Relaxed structures from a DFT study of the reaction HCl* → Cl* + H* on Si-terminated tetragonal MoSi2(112) precovered with 8.1 Cl per nm²

They can include metastable forms and reference structures, such as a clean host or a free molecule. Learned potentials proposed many of the starting structures, and made any amorphous part.

A slab (Cl10Mo24Si60), relaxed in rev-vdW-DF2 with the first 48 atoms held:
94
Lattice="12.8556 0 0 -3.222 9.6417 0 0 0 25" pbc="T T F"
Si 3.178 3.18 6
Si 9.606 3.18 6
Si -0.039 6.394 6
Si 6.389 6.394 6
Si 3.172 9.608 6
Si 9.6 9.608 6
Si 5.609 2.397 6.673
Si 12.036 2.397 6.673
Si 2.392 5.611 6.673
Si 8.82 5.611 6.673
Si -0.825 8.825 6.673
Si 5.603 8.825 6.673
Mo 1.581 1.583 7.321
Mo 8.009 1.583 7.321
Mo 4.793 4.797 7.321
Mo 11.22 4.797 7.321
Mo 1.576 8.011 7.321
Mo 8.004 8.011 7.321
Si 3.982 0.769 7.968
Si 10.41 0.769 7.968
Si 0.765 3.983 7.968
Si 7.193 3.983 7.968
Si 3.977 7.197 7.968
Si 10.404 7.197 7.968
Si 3.196 3.199 8.641
Si 9.624 3.199 8.641
Si -0.02 6.413 8.641
Si 6.407 6.413 8.641
Si 3.191 9.627 8.641
Si 9.619 9.627 8.641
Mo 5.597 2.385 9.289
Mo 12.024 2.385 9.289
Mo 2.38 5.599 9.289
Mo 8.808 5.599 9.289
Mo -0.836 8.813 9.289
Mo 5.591 8.813 9.289
Si 1.57 1.571 9.937
Si 7.997 1.571 9.937
Si 4.781 4.785 9.937
Si 11.209 4.785 9.937
Si 1.564 7.999 9.937
Si 7.992 7.999 9.937
Si 4 0.787 10.609
Si 10.428 0.787 10.609
Si 0.784 4.001 10.609
Si 7.212 4.001 10.609
Si 3.995 7.215 10.609
Si 10.423 7.215 10.609
Mo -0.026 6.4 11.226
Mo 6.395 6.411 11.239
Mo 9.592 9.614 11.239
Mo 3.207 3.196 11.254
Mo 9.622 3.184 11.252
Mo 3.185 9.614 11.274
Si 5.616 2.397 11.877
Si 12.034 2.397 11.857
Si 2.392 5.634 11.854
Si 8.8 5.621 11.902
Si 5.542 8.873 11.876
Si -0.805 8.799 11.984
Si 4.817 4.841 12.606
Si 8.162 7.961 12.589
Si 1.592 1.583 12.703
Si 11.252 4.781 12.746
Si 1.56 7.987 12.735
Si 8.019 1.597 12.765
Mo 0.799 3.994 13.101
Mo 4.005 0.825 13.17
Mo 10.468 0.827 13.197
Mo 7.217 4.025 13.16
Mo -2.377 7.205 13.196
Mo 4.015 7.163 13.226
Si 6.294 0.168 13.824
Si 9.646 3.147 13.797
Si 3.194 3.183 13.805
Si 0.045 6.367 13.815
Si -3.178 9.595 13.796
Si 6.319 8.116 13.996
Si -0.514 2.293 14.442
Si 5.61 2.536 14.503
Si 9.143 5.437 14.515
Si 2.458 5.481 14.464
Si 6.084 5.85 14.513
Cl -0.091 9.633 15.444
Si -1.628 7.952 15.455
Cl 3.484 8.452 15.452
Cl 6.58 9.632 15.574
Cl -0.679 2.507 16.504
Cl 2.414 5.356 16.541
Cl 5.639 2.303 16.579
Cl 9.102 5.202 16.59
Cl 5.766 5.845 16.575
Cl -0.593 6.692 16.787
Cl 9.872 8.816 16.814
